Relaxed structures: Fm-3m Xe(110) on R-3m KDyS2(10-14)

4 cells of Xe(110) on 3 of KDyS2(10-14), with [1-10] along [20-2-1]; the film is strained by −0.3% and −1.5% in the plane and +1.5% along its normal. The learned potential PET-MAD placed the film on the substrate, for up to three pairs of terminations. DFT then relaxed up to 6 Å on each side of the interface, with the rest of the substrate held and the rest of the film rigid, and the same atoms of each slab alone.

The interface (Dy21K21S42Xe36), relaxed in r2SCAN+rVV10:
120
Lattice="0 8.6279 0 -12.0551 0 0 0 0 53.76" pbc="T T F"
K -12.05 5.969 7.223
K -8.031 5.969 7.223
K -4.013 5.969 7.223
S -10.043 8.453 7.218
S -6.025 8.453 7.218
S -2.007 8.453 7.218
Dy -8.037 1.564 7.602
Dy -4.018 1.564 7.602
Dy 0 1.564 7.602
S -10.044 3.482 7.57
S -6.026 3.482 7.57
S -2.008 3.482 7.57
S -8.036 1.685 10.247
S -4.018 1.685 10.247
S 0.001 1.685 10.247
Dy -10.046 3.602 10.319
Dy -6.028 3.602 10.319
Dy -2.01 3.602 10.319
K -10.044 7.853 10.32
K -6.026 7.853 10.32
K -2.007 7.853 10.32
S -8.037 5.452 10.498
S -4.019 5.452 10.498
S 0 5.452 10.498
S -10.046 3.582 13.096
S -6.028 3.582 13.096
S -2.009 3.582 13.096
K -8.037 1.142 13.277
K -4.018 1.142 13.277
K 0 1.142 13.277
Dy -8.037 5.456 13.277
Dy -4.018 5.456 13.277
Dy 0 5.456 13.277
S -10.046 7.329 13.457
S -6.028 7.329 13.457
S -2.009 7.329 13.457
S -8.037 5.454 16.03
S -4.018 5.454 16.03
S 0 5.454 16.03
K -10.046 3.013 16.21
K -6.028 3.013 16.21
K -2.009 3.013 16.21
Dy -10.046 7.327 16.21
Dy -6.028 7.327 16.21
Dy -2.009 7.327 16.21
S -8.037 0.573 16.391
S -4.018 0.573 16.391
S 0 0.573 16.391
S -10.046 7.325 18.964
S -6.028 7.325 18.964
S -2.009 7.325 18.964
Dy -8.037 0.571 19.144
Dy -4.018 0.571 19.144
Dy 0 0.571 19.144
K -8.037 4.885 19.144
K -4.018 4.885 19.144
K 0 4.885 19.144
S -10.046 2.444 19.325
S -6.028 2.444 19.325
S -2.009 2.444 19.325
S -8.035 0.573 21.922
S -4.019 0.573 21.918
S -0.002 0.573 21.922
Dy -10.046 2.411 22.095
Dy -6.026 2.419 22.098
Dy -2.01 2.418 22.098
K -10.046 6.798 22.088
K -6.028 6.794 22.1
K -2.008 6.794 22.098
S -8.036 4.329 22.178
S -4.018 4.329 22.197
S 0 4.328 22.177
S -10.046 2.534 24.844
S -6.034 2.531 24.848
S -2.003 2.532 24.848
Dy -12.054 4.444 24.799
Dy -8.039 4.443 24.801
Dy -4.019 4.439 24.836
K -4.019 0.054 25.134
K -8.034 0.056 25.215
K -0.001 0.056 25.217
S -10.046 6.187 25.172
S -6.033 6.181 25.217
S -2.005 6.182 25.212
Xe -4.001 4.111 28.419
Xe -10.009 8.485 28.633
Xe -10.009 4.135 28.731
Xe -4.012 8.403 28.734
Xe -1.004 2.012 30.829
Xe -0.956 6.31 30.821
Xe -6.967 2.007 30.872
Xe -6.992 6.304 30.862
Xe -10.008 4.17 33.092
Xe -3.954 4.186 33.067
Xe -9.989 8.489 33.06
Xe -3.97 8.489 33.1
Xe -6.978 2.021 35.259
Xe -0.95 2.021 35.259
Xe -6.978 6.335 35.259
Xe -0.95 6.335 35.259
Xe -9.992 4.178 37.455
Xe -3.964 4.178 37.455
Xe -9.992 8.492 37.455
Xe -3.964 8.492 37.455
Xe -6.978 2.021 39.651
Xe -0.95 2.021 39.651
Xe -6.978 6.335 39.651
Xe -0.95 6.335 39.651
Xe -10.005 4.191 41.91
Xe -3.977 4.191 41.91
Xe -10.005 8.505 41.91
Xe -3.977 8.505 41.91
Xe -6.999 2.026 44.13
Xe -0.971 2.026 44.13
Xe -6.999 6.34 44.13
Xe -0.971 6.34 44.13
Xe -10.006 4.17 46.442
Xe -3.978 4.17 46.442
Xe -10.006 8.483 46.442
Xe -3.978 8.483 46.442

The strained slab of Fm-3m Xe(110) alone (Xe36), relaxed in r2SCAN+rVV10:
36
Lattice="0 8.6279 0 -12.0551 0 0 0 0 32" pbc="T T F"
Xe -10.008 4.203 7.036
Xe -3.98 4.203 7.036
Xe -10.008 8.517 7.036
Xe -3.98 8.517 7.036
Xe -6.983 2.044 9.306
Xe -0.955 2.043 9.306
Xe -6.983 6.359 9.306
Xe -0.955 6.36 9.306
Xe -9.98 4.2 11.531
Xe -3.953 4.2 11.531
Xe -9.98 8.514 11.531
Xe -3.953 8.514 11.531
Xe -6.972 2.043 13.781
Xe -0.944 2.043 13.781
Xe -6.972 6.357 13.781
Xe -0.944 6.357 13.781
Xe -9.986 4.2 15.977
Xe -3.958 4.2 15.977
Xe -9.986 8.514 15.977
Xe -3.958 8.514 15.977
Xe -6.972 2.043 18.173
Xe -0.944 2.043 18.173
Xe -6.972 6.357 18.173
Xe -0.944 6.357 18.173
Xe -9.999 4.212 20.432
Xe -3.971 4.212 20.432
Xe -9.999 8.526 20.432
Xe -3.971 8.526 20.432
Xe -6.992 2.047 22.653
Xe -0.965 2.047 22.653
Xe -6.992 6.361 22.653
Xe -0.965 6.361 22.653
Xe -10 4.191 24.964
Xe -3.972 4.191 24.964
Xe -10 8.505 24.964
Xe -3.972 8.505 24.964
